Relaxed structures from a DFT study of Al on C's site in SiC (P63mc)

They can include metastable forms and reference structures, such as a clean host or a free molecule. Learned potentials proposed many of the starting structures, and made any amorphous part.

A periodic cell (AlC91Si92, charge +5), relaxed in r2SCAN:
184
Lattice="1.5389 7.9964 10.0772 10.7724 7.9964 0 -9.2335 10.6619 0" pbc="T T T"
Si 6.154 5.342 0.004
Si -4.619 7.993 0.003
Si -1.546 7.994 0.006
Si 1.548 7.995 0.007
Si 4.621 7.997 0.002
Si -3.096 10.648 0.022
Si 0.001 10.652 0.025
Si 3.099 10.65 0.024
Si -4.618 13.324 0
Si -1.546 13.331 0.02
Si 1.549 13.331 0.023
Si 4.626 13.322 0.005
Si -0.005 16.012 0.017
Si 3.083 15.996 0.001
C 1.551 2.674 1.906
C 0 5.341 1.886
C 3.082 5.337 1.884
C -4.617 7.997 1.888
C -1.537 8.001 1.888
C 1.537 8.002 1.889
C 4.616 7.997 1.888
C 7.688 7.994 1.887
C -6.149 10.659 1.887
C -3.077 10.661 1.895
C 0 10.663 1.893
C 3.077 10.662 1.896
C 6.149 10.665 1.885
C 9.222 10.671 1.907
C -4.61 13.33 1.884
C -1.537 13.327 1.89
C 1.54 13.327 1.893
C 4.613 13.327 1.886
C 7.69 13.333 1.884
C -3.077 15.991 1.888
C 0 15.99 1.893
C 3.079 15.986 1.885
C 1.539 18.649 1.908
Si 10.772 9.778 2.23
Si -1.543 4.478 2.485
Si 1.543 4.477 2.485
Si -3.076 7.116 2.511
Si 0 7.124 2.517
Si 3.077 7.118 2.511
Si 6.143 7.104 2.514
Si -4.606 9.766 2.52
Si -1.537 9.773 2.525
Si 1.539 9.775 2.525
Si 4.61 9.771 2.515
Si 7.665 9.764 2.486
Si -6.127 12.428 2.487
Si -3.072 12.435 2.517
Si 0.002 12.436 2.525
Si 3.08 12.437 2.524
Si 6.151 12.442 2.509
Si -4.615 15.108 2.511
Si -1.545 15.1 2.517
Si 1.541 15.098 2.517
Si 4.625 15.099 2.512
Si -0.025 17.756 2.49
Si 3.103 17.752 2.487
C 1.543 4.496 4.389
C 0 7.118 4.414
C 3.076 7.127 4.408
C -4.61 9.773 4.414
C -1.536 9.777 4.414
C 1.534 9.779 4.415
C 4.6 9.77 4.41
C 7.646 9.752 4.389
C -6.107 12.417 4.391
C -3.063 12.432 4.408
C 0.003 12.439 4.414
C 3.078 12.439 4.415
C 6.154 12.441 4.41
C 9.23 12.493 4.389
C -4.617 15.106 4.412
C -1.552 15.092 4.41
C 1.54 15.1 4.414
C 4.632 15.095 4.408
C 7.696 15.123 4.407
C -0.044 17.74 4.391
C 3.121 17.74 4.389
C -3.086 17.768 4.413
Si 0 5.374 5.046
Si -1.538 8.011 5.04
Si 1.537 8.013 5.039
Si 4.613 8.003 5.04
Si -3.066 10.657 5.042
Si -0.001 10.664 5.04
Si 3.063 10.666 5.04
Si 6.086 10.679 5.044
Si 8.899 10.857 5.033
Si -4.546 13.342 5.045
Si -1.528 13.316 5.043
Si 1.539 13.313 5.042
Si 4.608 13.322 5.041
Si 7.647 13.381 5.042
Si -7.359 13.523 5.036
Si -0.02 15.924 5.045
Si 3.099 15.925 5.045
Si -6.11 16.048 5.043
Si -3.076 15.993 5.041
Si 6.158 15.997 5.042
Si 1.539 18.27 5.037
Si -1.572 18.641 5.047
Si 4.65 18.64 5.05
Al 1.539 20.435 6.019
C 1.539 8.006 6.927
C -3.071 10.663 6.927
C 0.001 10.666 6.929
C 3.078 10.665 6.929
C 6.154 10.659 6.926
C -4.616 13.323 6.924
C -1.539 13.328 6.928
C 1.54 13.331 6.928
C 4.619 13.33 6.927
C 7.699 13.331 6.924
C 10.773 13.359 6.927
C -6.16 15.997 6.926
C -3.084 15.988 6.925
C -0.004 15.994 6.925
C 3.084 15.995 6.925
C 6.162 15.99 6.925
C 9.232 16.001 6.926
C -1.566 18.643 6.926
C 4.644 18.643 6.927
C -4.624 18.658 6.926
C 1.54 18.674 6.916
C 0.014 21.316 6.914
C 3.064 21.316 6.914
Si -0.003 8.894 7.552
Si 3.075 8.893 7.552
Si -1.534 11.551 7.556
Si 1.537 11.554 7.552
Si 4.604 11.558 7.56
Si 7.633 11.588 7.584
Si -3.067 14.216 7.567
Si -0.001 14.202 7.566
Si 3.079 14.204 7.566
Si 6.148 14.223 7.566
Si 9.222 14.246 7.568
Si 1.54 16.807 7.588
Si -7.684 16.912 7.564
Si -4.609 16.888 7.567
Si -1.556 16.858 7.572
Si 4.636 16.859 7.573
Si 7.696 16.886 7.561
Si -3.106 19.544 7.569
Si -0.109 19.482 7.65
Si 6.186 19.543 7.57
Si 4.68 22.247 7.585
Si 1.539 22.339 7.648
Si 3.189 19.483 7.652
C 3.08 8.887 9.454
C -1.544 11.556 9.456
C 1.539 11.556 9.454
C 4.623 11.556 9.456
C -3.081 14.216 9.453
C -0.001 14.219 9.454
C 3.079 14.22 9.454
C 6.159 14.217 9.453
C 9.234 14.218 9.455
C -4.618 16.881 9.454
C -1.541 16.881 9.455
C 1.539 16.887 9.453
C 4.619 16.882 9.456
C 7.694 16.883 9.453
C 10.77 16.884 9.454
C -3.078 19.547 9.455
C -0.004 19.545 9.478
C 3.082 19.545 9.479
C 6.156 19.547 9.454
C -1.533 22.212 9.452
C 1.54 22.217 9.476
C 4.613 22.209 9.451
C 3.078 24.876 9.458
Si 1.538 7.998 10.036
Si -0.006 10.67 10.032
Si 3.083 10.67 10.033
Si -1.541 13.334 10.073
Si 1.539 13.339 10.069
Si 4.62 13.337 10.074
Si 9.225 15.997 10.069
Si -4.615 18.654 10.071
Si 7.693 18.657 10.074

A periodic cell (AlC91Si92, charge +4, atomic moments summing to 0.5 μB), relaxed in r2SCAN:
184
Lattice="1.5389 7.9964 10.0772 10.7724 7.9964 0 -9.2335 10.6619 0" pbc="T T T"
Si -3.082 5.337 0
Si 3.079 5.34 0
Si 6.153 5.338 0.003
Si -4.62 7.993 0.006
Si -1.547 7.995 0.007
Si 1.543 7.996 0.007
Si 4.617 7.996 0.003
Si -3.096 10.65 0.021
Si -0.002 10.654 0.024
Si 3.093 10.652 0.024
Si -4.618 13.324 0.002
Si -1.547 13.329 0.02
Si 1.55 13.332 0.024
Si 4.623 13.325 0.009
Si -0.007 16.007 0.017
Si 3.082 15.995 0.007
C 1.546 2.672 1.92
C -0.002 5.338 1.89
C 3.081 5.337 1.885
C -4.619 7.995 1.892
C -1.541 8 1.89
C 1.533 8 1.891
C 4.611 7.997 1.889
C 7.68 7.991 1.885
C -6.153 10.659 1.891
C -3.081 10.66 1.897
C -0.005 10.662 1.895
C 3.071 10.662 1.899
C 6.141 10.665 1.884
C 9.216 10.665 1.913
C -4.61 13.33 1.884
C -1.539 13.323 1.891
C 1.537 13.326 1.897
C 4.612 13.326 1.893
C 7.688 13.33 1.888
C -3.08 15.989 1.888
C -0.005 15.985 1.891
C 3.075 15.989 1.891
C 1.53 18.648 1.915
Si 10.767 9.775 2.273
Si -1.545 4.47 2.494
Si 1.543 4.48 2.501
Si -3.079 7.113 2.516
Si -0.004 7.12 2.522
Si 3.074 7.117 2.518
Si 6.137 7.101 2.518
Si -4.612 9.765 2.524
Si -1.542 9.772 2.528
Si 1.533 9.774 2.528
Si 4.603 9.772 2.52
Si 7.652 9.759 2.49
Si -6.123 12.427 2.502
Si -3.073 12.434 2.523
Si -0.001 12.435 2.528
Si 3.077 12.437 2.528
Si 6.148 12.441 2.515
Si -4.617 15.106 2.517
Si -1.549 15.095 2.52
Si 1.537 15.098 2.522
Si 4.62 15.1 2.517
Si -0.037 17.748 2.495
Si 3.096 17.756 2.497
C 1.567 4.521 4.395
C -0.006 7.11 4.418
C 3.077 7.132 4.413
C 7.598 9.743 4.386
C -4.62 9.77 4.419
C -1.543 9.773 4.418
C 1.525 9.775 4.419
C 4.585 9.774 4.414
C -6.073 12.425 4.395
C -3.057 12.428 4.414
C 0.003 12.436 4.418
C 3.074 12.438 4.42
C 6.149 12.44 4.414
C 9.23 12.461 4.395
C -4.617 15.105 4.415
C -1.56 15.08 4.413
C 1.533 15.1 4.418
C 4.621 15.1 4.413
C 7.693 15.113 4.411
C -0.078 17.706 4.388
C -3.099 17.762 4.415
C 3.093 17.757 4.395
Si 0.005 5.354 5.045
Si -1.541 8.005 5.042
Si 1.533 8.007 5.041
Si 4.605 8.006 5.043
Si -3.074 10.657 5.044
Si -0.007 10.662 5.044
Si 3.054 10.665 5.043
Si 6.075 10.675 5.043
Si 8.912 10.788 5.008
Si -4.552 13.336 5.045
Si -1.532 13.31 5.046
Si 1.537 13.315 5.044
Si 4.605 13.325 5.044
Si 7.655 13.363 5.043
Si -7.405 13.495 5.001
Si -0.032 15.922 5.044
Si 3.085 15.944 5.046
Si -6.118 16.045 5.044
Si -3.083 15.987 5.043
Si 6.153 15.993 5.044
Si 1.485 18.321 5.009
Si -1.586 18.635 5.044
Si 4.636 18.654 5.048
Al 1.569 20.452 5.957
C 1.536 8.005 6.931
C -3.074 10.662 6.931
C -0.002 10.665 6.933
C 3.074 10.665 6.933
C 6.153 10.66 6.927
C -4.614 13.325 6.929
C -1.539 13.328 6.933
C 1.538 13.331 6.932
C 4.616 13.33 6.931
C 7.699 13.328 6.924
C 10.774 13.353 6.93
C -6.158 15.999 6.931
C -3.084 15.989 6.929
C -0.006 15.996 6.926
C 3.08 15.998 6.927
C 6.159 15.989 6.928
C 9.23 15.998 6.929
C -1.563 18.646 6.926
C 4.638 18.648 6.93
C -4.625 18.659 6.931
C 1.54 18.685 6.913
C 0.024 21.312 6.91
C 3.082 21.327 6.953
Si -0.005 8.892 7.555
Si 3.073 8.892 7.557
Si -1.537 11.551 7.56
Si 1.534 11.554 7.558
Si 4.603 11.557 7.564
Si 7.648 11.579 7.576
Si -3.071 14.216 7.569
Si -0.002 14.206 7.569
Si 3.076 14.208 7.567
Si 6.149 14.22 7.566
Si 9.224 14.239 7.566
Si 1.539 16.827 7.579
Si -7.684 16.906 7.565
Si -4.613 16.886 7.569
Si -1.556 16.862 7.571
Si 4.631 16.865 7.571
Si 7.693 16.884 7.562
Si -3.103 19.545 7.57
Si -0.092 19.493 7.636
Si 3.18 19.501 7.649
Si 6.18 19.547 7.57
Si 4.664 22.239 7.586
Si 1.551 22.323 7.645
C -1.534 22.21 9.449
C 3.076 8.887 9.461
C -1.546 11.554 9.461
C 1.536 11.554 9.461
C 4.619 11.555 9.461
C -3.081 14.216 9.458
C -0.002 14.219 9.458
C 3.076 14.22 9.457
C 6.157 14.216 9.454
C 9.232 14.216 9.455
C -4.618 16.882 9.458
C -1.543 16.881 9.457
C 1.536 16.888 9.452
C 4.616 16.882 9.457
C 7.69 16.883 9.454
C 10.766 16.882 9.457
C -3.08 19.547 9.457
C -0.006 19.544 9.475
C 3.08 19.545 9.484
C 6.152 19.548 9.457
C 1.538 22.215 9.48
C 4.618 22.214 9.461
C 3.076 24.876 9.463
Si 1.533 7.997 10.046
Si -0.009 10.666 10.043
Si 3.079 10.668 10.048
Si 1.537 13.337 10.075
Si 9.22 15.994 10.07
Si -4.617 18.654 10.076
Si 7.687 18.657 10.075

A periodic cell (AlC47Si48, charge +3, atomic moments summing to 1 μB), relaxed in r2SCAN:
96
Lattice="0 0 10.0772 9.2335 5.3309 0 0 10.6619 0" pbc="T T T"
C 1.55 2.702 1.833
C 7.625 8.033 1.824
C 9.203 15.967 1.83
C 4.621 2.682 1.878
C 3.071 5.349 1.88
C 6.142 5.335 1.878
C 1.525 7.989 1.879
C 4.605 8.007 1.871
C 3.066 10.671 1.875
C 6.143 10.666 1.872
C 9.221 10.672 1.878
C 7.677 13.325 1.88
Si 9.163 7.146 2.139
Si 3.098 1.797 2.44
Si 1.527 9.752 2.44
Si 7.657 4.428 2.496
Si 1.532 4.481 2.495
Si 4.6 4.458 2.504
Si 3.073 7.123 2.5
Si 6.128 7.106 2.49
Si 4.61 9.777 2.496
Si 7.682 9.791 2.488
Si 6.144 12.434 2.501
Si 9.212 12.444 2.505
Al 0.94 1.245 4.082
C 3.003 1.78 4.388
C 4.583 4.453 4.401
C 1.553 4.565 4.395
C 6.166 7.098 4.388
C 3.08 7.169 4.394
C 4.607 9.778 4.394
C 7.714 9.759 4.387
C 1.488 9.856 4.388
C 6.115 12.406 4.395
C 9.209 12.461 4.402
C 7.594 15.033 4.397
Si 4.612 2.683 5.037
Si 6.113 5.325 5.04
Si 3.097 5.41 5.037
Si 1.517 7.993 5.039
Si 4.611 8.019 5.035
Si 6.135 10.653 5.037
Si 9.219 10.697 5.039
Si 7.64 13.271 5.037
Si 7.616 8.033 5.071
Si 3.11 10.646 5.075
Si 1.73 2.98 5.24
Si 9.045 15.692 5.238
C 4.607 2.669 6.913
C 3.077 5.349 6.917
C 6.142 5.333 6.917
C 1.53 8.007 6.913
C 4.612 8.003 6.909
C 7.714 7.985 6.918
C 3.069 10.668 6.925
C 6.149 10.662 6.91
C 9.226 10.673 6.916
C 7.68 13.32 6.917
C 1.558 2.705 7.019
C 9.207 15.96 7.018
Si 6.134 8.898 7.539
Si 1.541 0.89 7.559
Si 3.121 3.594 7.598
Si 6.152 3.555 7.553
Si 1.536 6.224 7.554
Si 4.613 6.234 7.557
Si 7.662 6.216 7.573
Si 3.072 8.884 7.556
Si 9.223 8.916 7.57
Si 7.682 11.548 7.557
Si 4.617 11.557 7.556
Si 9.22 14.164 7.597
C 1.531 0.896 9.438
C 6.155 3.561 9.442
C 1.534 6.221 9.443
C 4.612 6.231 9.443
C 7.676 6.228 9.446
C 3.065 8.89 9.444
C 6.132 8.9 9.417
C 9.218 8.898 9.446
C 4.609 11.562 9.444
C 7.684 11.551 9.444
C 3.1 3.579 9.46
C 9.223 14.188 9.459
Si 1.549 2.69 10.01
Si 7.654 8.02 10.008
Si 9.218 15.974 10.008
Si 4.624 2.676 10.065
Si 6.138 5.334 10.067
Si 3.077 5.352 10.073
Si 1.534 7.988 10.066
Si 4.604 8.002 10.059
Si 3.072 10.666 10.052
Si 6.145 10.67 10.059
Si 9.223 10.676 10.066
Si 7.677 13.319 10.073

A periodic cell (AlC47Si48, charge +3, atomic moments summing to 1 μB), relaxed in r2SCAN:
96
Lattice="0 0 10.0772 9.2335 5.3309 0 0 10.6619 0" pbc="T T T"
Si 3.084 5.34 0.007
Si 6.148 5.325 0.003
Si 1.54 7.981 0.006
Si 4.599 7.995 0.004
Si 3.076 10.658 0.002
Si 6.145 10.669 0.005
Si 9.23 10.661 0.002
Si 4.628 13.327 0.008
Si 7.686 13.311 0.006
C 1.577 2.687 1.834
C 7.647 8.013 1.828
C 9.225 15.944 1.832
C 3.082 5.335 1.89
C 6.153 5.329 1.895
C 1.532 7.988 1.892
C 4.606 8 1.888
C 3.07 10.663 1.896
C 6.146 10.659 1.891
C 9.23 10.653 1.895
C 4.624 13.329 1.891
C 7.691 13.315 1.89
Si 9.227 7.106 2.098
Si 4.613 4.441 2.517
Si 1.547 4.456 2.499
Si 3.073 7.11 2.508
Si 6.132 7.104 2.494
Si 1.536 9.761 2.492
Si 4.608 9.771 2.514
Si 7.684 9.775 2.491
Si 3.093 12.439 2.499
Si 6.153 12.432 2.509
Si 9.227 12.431 2.515
Si 7.679 15.084 2.497
Al 0.043 1.779 4.36
C 4.613 4.441 4.414
C 1.565 4.497 4.405
C 3.069 7.126 4.402
C 6.101 7.092 4.405
C 1.533 9.778 4.405
C 4.601 9.772 4.414
C 7.697 9.765 4.404
C 3.126 12.435 4.405
C 6.159 12.416 4.403
C 9.224 12.428 4.414
C 7.648 15.052 4.405
Si 3.107 5.369 5.049
Si 4.66 13.334 5.05
Si 0.006 5.333 5.056
Si 6.133 5.314 5.057
Si 1.529 7.952 5.054
Si 4.553 8.015 5.051
Si 3.077 10.666 5.057
Si 6.107 10.678 5.055
Si 7.676 13.263 5.051
Si 1.853 2.856 5.189
Si 7.348 8.149 5.201
Si 9.183 15.622 5.201
C 3.083 5.337 6.928
C 6.148 5.325 6.929
C 1.534 7.987 6.928
C 4.604 7.997 6.928
C 3.075 10.659 6.929
C 6.147 10.66 6.928
C 9.231 10.66 6.927
C 4.625 13.326 6.929
C 7.69 13.313 6.928
C 1.567 2.682 6.995
C 7.675 7.998 6.984
C 9.226 15.966 6.991
Si 0.004 3.576 7.57
Si 3.127 3.581 7.6
Si 1.542 6.21 7.571
Si 4.616 6.224 7.572
Si 7.665 6.199 7.576
Si 3.065 8.883 7.571
Si 6.1 8.91 7.598
Si 1.558 11.541 7.57
Si 7.688 11.539 7.572
Si 4.61 11.555 7.572
Si 6.161 14.209 7.572
Si 9.23 14.153 7.601
C 7.687 6.214 9.448
C 9.23 8.884 9.448
C 1.537 11.547 9.449
C 3.107 3.57 9.462
C 1.54 6.21 9.458
C 4.62 6.224 9.458
C 3.067 8.884 9.457
C 6.126 8.898 9.456
C 7.689 11.54 9.458
C 4.61 11.554 9.459
C 6.162 14.213 9.458
C 9.23 14.181 9.459
Si 1.565 2.68 10.016
Si 7.663 8.007 10.014
Si 9.228 15.958 10.016

A periodic cell (AlC47Si48, charge +3, atomic moments summing to 1 μB), relaxed in r2SCAN:
96
Lattice="0 0 10.0772 9.2335 5.3309 0 0 10.6619 0" pbc="T T T"
C 1.586 2.683 1.829
C 7.666 8.005 1.826
C 0.007 10.604 1.81
C 0.009 5.337 1.881
C 3.097 5.348 1.879
C 6.159 5.343 1.876
C 1.542 8.004 1.87
C 4.612 8.007 1.878
C 3.089 10.673 1.874
C 6.157 10.674 1.883
C 4.639 13.337 1.877
C 7.704 13.337 1.868
Si 0.012 1.726 2.096
Si 4.628 4.447 2.502
Si 7.687 4.445 2.483
Si 1.566 4.467 2.462
Si 0.004 7.122 2.496
Si 3.073 7.123 2.497
Si 6.132 7.11 2.489
Si 1.556 9.777 2.479
Si 4.619 9.779 2.5
Si 7.689 9.785 2.453
Si 3.114 12.441 2.489
Si 6.175 12.449 2.497
Al 9.2 7.908 4.193
C 1.538 4.434 4.39
C 4.621 4.439 4.399
C 7.69 4.471 4.384
C 0.001 7.114 4.393
C 3.037 7.124 4.391
C 6.04 7.088 4.393
C 7.755 9.697 4.388
C 1.534 9.82 4.38
C 4.622 9.775 4.399
C 3.185 12.424 4.391
C 6.211 12.433 4.391
Si 6.138 5.325 5.038
Si 3.107 5.361 5.035
Si 1.52 8.007 5.033
Si 4.531 8.013 5.034
Si 3.092 10.666 5.035
Si 6.134 10.679 5.04
Si 4.698 13.333 5.032
Si 7.717 13.33 5.031
Si 0.021 5.368 5.06
Si 9.219 15.914 5.072
Si 1.931 2.771 5.224
Si 7.259 8.081 5.265
C 0.002 0.046 6.918
C 4.637 2.683 6.914
C 0.008 5.346 6.919
C 6.156 5.346 6.914
C 3.087 5.351 6.913
C 1.541 8.015 6.906
C 4.61 8.017 6.916
C 3.087 10.679 6.911
C 6.164 10.678 6.914
C 7.703 13.344 6.905
C 1.587 2.697 7.006
C 7.659 8.023 7.023
Si 0.006 8.882 7.537
Si 0.011 3.589 7.563
Si 3.141 3.6 7.598
Si 6.173 3.569 7.553
Si 1.551 6.24 7.555
Si 4.623 6.243 7.556
Si 7.679 6.219 7.567
Si 3.071 8.905 7.553
Si 6.103 8.934 7.608
Si 1.566 11.557 7.558
Si 4.623 11.574 7.554
Si 7.701 11.57 7.555
C 1.549 0.897 9.436
C 0.009 3.568 9.441
C 6.171 3.568 9.439
C 1.551 6.23 9.443
C 4.628 6.241 9.443
C 7.7 6.223 9.44
C 0.007 8.878 9.412
C 3.078 8.9 9.439
C 4.624 11.569 9.443
C 7.7 11.56 9.443
C 3.12 3.586 9.459
C 6.131 8.915 9.464
Si 1.575 2.689 10.005
Si 7.676 8.015 10.002
Si 0.008 10.636 10
Si 0.008 5.349 10.059
Si 6.157 5.339 10.064
Si 3.095 5.357 10.07
Si 1.546 8.007 10.057
Si 4.603 8.011 10.073
Si 3.089 10.672 10.061
Si 6.156 10.687 10.071
Si 4.643 13.341 10.071
Si 7.701 13.337 10.057

A periodic cell (AlC47Si48, charge +5), relaxed in r2SCAN:
96
Lattice="0 0 10.0772 9.2335 5.3309 0 0 10.6619 0" pbc="T T T"
Si 0.006 5.344 0.006
Si 3.083 5.347 0.002
Si 1.552 7.992 0.011
Si 3.093 10.661 0.006
Si 6.159 10.676 0.012
Si 4.633 13.324 0.003
C 1.636 2.721 1.844
C 0.005 5.326 1.899
C 3.086 5.345 1.893
C 6.148 5.327 1.892
C 9.215 5.348 1.933
C 1.532 8.007 1.899
C 4.58 8.026 1.878
C 7.701 7.971 1.933
C 3.076 10.669 1.899
C 6.162 10.651 1.899
C 4.633 13.327 1.893
C 7.701 13.281 1.879
Si 0.123 1.847 1.987
Si 6.043 7.119 2.429
Si 7.647 15.002 2.429
Si 4.597 4.431 2.523
Si 1.552 4.478 2.509
Si 0.013 7.099 2.525
Si 3.062 7.114 2.518
Si 1.565 9.766 2.53
Si 4.616 9.79 2.525
Si 7.701 9.8 2.53
Si 3.115 12.432 2.509
Si 6.152 12.422 2.518
Al 8.003 6.397 3.707
C 1.526 4.443 4.404
C 4.606 4.436 4.418
C 7.701 4.49 4.399
C 0.011 7.117 4.419
C 3.096 7.109 4.411
C 6.2 7.09 4.399
C 1.578 9.762 4.424
C 4.63 9.779 4.419
C 7.704 9.813 4.425
C 3.072 12.427 4.404
C 6.163 12.453 4.411
Si 1.731 2.776 5.127
Si 3.091 5.343 5.06
Si 6.084 5.289 5.115
Si 0.012 5.353 5.07
Si 1.557 7.961 5.069
Si 4.584 8.028 5.064
Si 3.103 10.66 5.07
Si 6.133 10.697 5.068
Si 4.633 13.333 5.061
Si 7.705 13.283 5.065
Si 7.522 8.203 5.217
Si 0.093 10.41 5.216
C 1.53 2.66 6.94
C 0.007 5.338 6.939
C 3.081 5.338 6.93
C 1.546 7.994 6.941
C 4.627 7.998 6.933
C 3.087 10.664 6.939
C 6.158 10.669 6.94
C 4.625 13.326 6.931
C 7.7 13.335 6.933
C 6.152 5.329 6.952
C 7.698 8.004 6.992
C 0.008 10.66 6.992
Si 0.012 3.584 7.577
Si 3.12 3.578 7.564
Si 1.547 6.22 7.58
Si 4.61 6.227 7.577
Si 7.68 6.211 7.57
Si 0.011 8.843 7.598
Si 3.078 8.889 7.573
Si 6.125 8.915 7.598
Si 1.571 11.545 7.577
Si 7.699 11.548 7.573
Si 4.621 11.556 7.58
Si 6.159 14.206 7.578
C 3.113 3.574 9.441
C 1.548 0.897 9.465
C 0.012 3.557 9.465
C 1.544 6.222 9.466
C 4.62 6.231 9.462
C 7.69 6.217 9.453
C 0.004 8.875 9.48
C 3.076 8.893 9.458
C 6.15 8.894 9.48
C 7.701 11.545 9.458
C 4.622 11.553 9.466
C 6.167 14.213 9.462
Si 1.594 2.697 9.994
Si 7.686 7.998 10.007
Si 9.23 15.985 10.007
Si 6.144 5.324 10.056
Si 4.599 8.005 10.066
Si 7.692 13.308 10.066

A periodic cell (AlC47Si48, charge +4, atomic moments summing to 0.5 μB), relaxed in r2SCAN:
96
Lattice="0 0 10.0772 9.2335 5.3309 0 0 10.6619 0" pbc="T T T"
Si 1.557 8.005 0.004
Si 6.16 10.694 0.004
C 1.619 2.727 1.835
C 7.684 8.034 1.846
C 0.017 10.652 1.844
C 4.634 2.687 1.884
C 0.012 5.348 1.89
C 6.164 5.349 1.884
C 3.094 5.357 1.885
C 1.551 8.014 1.891
C 4.604 8.035 1.88
C 3.087 10.685 1.89
C 6.165 10.683 1.891
C 7.708 13.317 1.881
Si 0.088 1.839 2.132
Si 6.109 7.144 2.422
Si 7.692 15.067 2.422
Si 3.107 1.794 2.496
Si 1.555 4.482 2.496
Si 4.616 4.457 2.506
Si 0.021 7.121 2.51
Si 3.083 7.126 2.505
Si 1.565 9.781 2.501
Si 4.625 9.806 2.511
Si 7.702 9.812 2.501
Si 6.16 12.455 2.505
Al 8.14 6.494 3.933
C 3.071 1.784 4.397
C 1.529 4.457 4.397
C 4.621 4.46 4.405
C 7.731 4.527 4.396
C 0.021 7.139 4.409
C 3.115 7.119 4.401
C 6.234 7.12 4.397
C 1.595 9.772 4.408
C 4.64 9.8 4.409
C 7.708 9.846 4.408
C 6.166 12.485 4.401
Si 4.63 2.695 5.049
Si 3.098 5.352 5.048
Si 1.694 2.771 5.109
Si 6.102 5.316 5.102
Si 0.019 5.374 5.057
Si 1.576 7.97 5.053
Si 4.603 8.044 5.052
Si 3.111 10.679 5.056
Si 6.138 10.73 5.053
Si 7.714 13.311 5.052
Si 7.485 8.278 5.266
Si 0.125 10.364 5.264
C 1.528 2.674 6.93
C 4.627 2.684 6.919
C 6.16 5.348 6.942
C 0.011 5.357 6.928
C 3.087 5.352 6.919
C 1.552 8.009 6.927
C 4.629 8.016 6.922
C 3.092 10.68 6.928
C 6.16 10.69 6.928
C 7.705 13.351 6.922
C 7.689 8.037 7.024
C 0.018 10.66 7.022
Si 0.018 3.604 7.584
Si 3.116 3.59 7.557
Si 6.163 3.564 7.57
Si 1.554 6.235 7.57
Si 4.617 6.244 7.57
Si 7.687 6.23 7.58
Si 0.015 8.846 7.608
Si 3.083 8.904 7.566
Si 6.117 8.939 7.608
Si 1.578 11.563 7.583
Si 4.624 11.577 7.571
Si 7.702 11.567 7.565
C 3.108 3.586 9.431
C 1.557 0.914 9.456
C 0.019 3.579 9.458
C 6.172 3.57 9.454
C 1.553 6.237 9.455
C 4.627 6.246 9.454
C 7.702 6.237 9.451
C 0.012 8.876 9.466
C 3.081 8.908 9.451
C 6.142 8.92 9.467
C 4.626 11.574 9.456
C 7.704 11.563 9.451
Si 1.585 2.706 10.018
Si 7.688 8.029 10.015
Si 0.013 10.66 10.014
Si 4.632 2.684 10.07
Si 6.158 5.346 10.055
Si 0.013 5.359 10.075
Si 3.09 5.357 10.071
Si 4.609 8.022 10.066
Si 3.095 10.681 10.075
Si 7.7 13.329 10.067

A periodic cell (AlC47Si48, charge +5), relaxed in HSE06:
96
Lattice="0 0 10.0772 9.2335 5.3309 0 0 10.6619 0" pbc="T T T"
Si 6.129 5.315 0.008
Si 0.001 5.362 0.006
Si 3.105 10.647 0.006
C 1.547 2.67 1.905
C 4.617 2.667 1.875
C 0 5.339 1.886
C 3.08 5.331 1.875
C 6.148 5.326 1.888
C 1.537 7.995 1.874
C 4.616 7.998 1.875
C 7.685 8.001 1.907
C -0.001 10.651 1.907
C 3.085 10.658 1.886
C 6.154 10.661 1.874
C 7.695 13.325 1.875
Si 9.232 7.107 2.24
Si 4.607 4.437 2.503
Si 1.541 4.473 2.482
Si 3.076 7.109 2.489
Si 6.125 7.094 2.484
Si 1.563 9.755 2.482
Si 4.624 9.768 2.504
Si 7.691 9.804 2.482
Si 3.105 12.426 2.482
Si 6.155 12.437 2.489
Si 9.232 12.448 2.503
Si 7.668 15.085 2.484
C 4.616 4.442 4.405
C 1.543 4.491 4.382
C -0.001 7.11 4.406
C 3.076 7.113 4.389
C 6.11 7.087 4.384
C 1.582 9.747 4.382
C 4.618 9.772 4.406
C 7.693 9.824 4.383
C 3.122 12.417 4.382
C 6.157 12.434 4.389
C 7.654 15.074 4.385
Si 1.885 2.866 5.035
Si 6.137 5.32 5.043
Si 0.001 5.354 5.041
Si 3.116 5.369 5.036
Si 1.55 7.946 5.038
Si 4.563 8.011 5.035
Si 7.356 8.193 5.03
Si 0.001 10.269 5.03
Si 3.099 10.65 5.041
Si 6.117 10.698 5.038
Si 4.667 13.341 5.036
Si 7.68 13.273 5.035
Al 9.232 7.108 6.018
C 0 0.02 6.908
C 1.523 2.656 6.906
C 3.07 5.332 6.915
C 6.129 5.315 6.92
C 0.001 5.362 6.918
C 1.544 8.005 6.916
C 4.62 7.988 6.915
C 7.712 7.986 6.909
C 3.106 10.646 6.918
C 6.165 10.661 6.916
C 4.613 13.319 6.915
C 7.69 13.334 6.915
Si 3.134 3.586 7.577
Si 0.001 3.681 7.64
Si 1.548 6.234 7.568
Si 4.602 6.22 7.568
Si 7.585 6.156 7.641
Si 0 8.825 7.576
Si 3.087 8.872 7.567
Si 6.106 8.914 7.575
Si 1.649 11.487 7.639
Si 4.634 11.55 7.568
Si 7.688 11.564 7.567
Si 6.149 14.202 7.568
C 3.077 3.554 9.448
C 6.155 3.554 9.447
C 1.54 6.222 9.447
C 4.617 6.219 9.447
C 0.001 8.887 9.447
C 3.081 8.885 9.446
C 6.158 8.884 9.447
C 4.62 11.55 9.446
C 7.697 11.553 9.447
C 0.001 3.561 9.475
C 7.69 6.216 9.476
C 1.546 11.548 9.475
Si 1.553 2.674 10.056
Si 3.077 5.342 10.07
Si 1.549 7.993 10.07
Si 4.609 7.99 10.07
Si 7.68 8.004 10.056
Si 0 10.645 10.056
Si 6.158 10.672 10.07
Si 4.625 13.321 10.07
Si 7.685 13.324 10.071
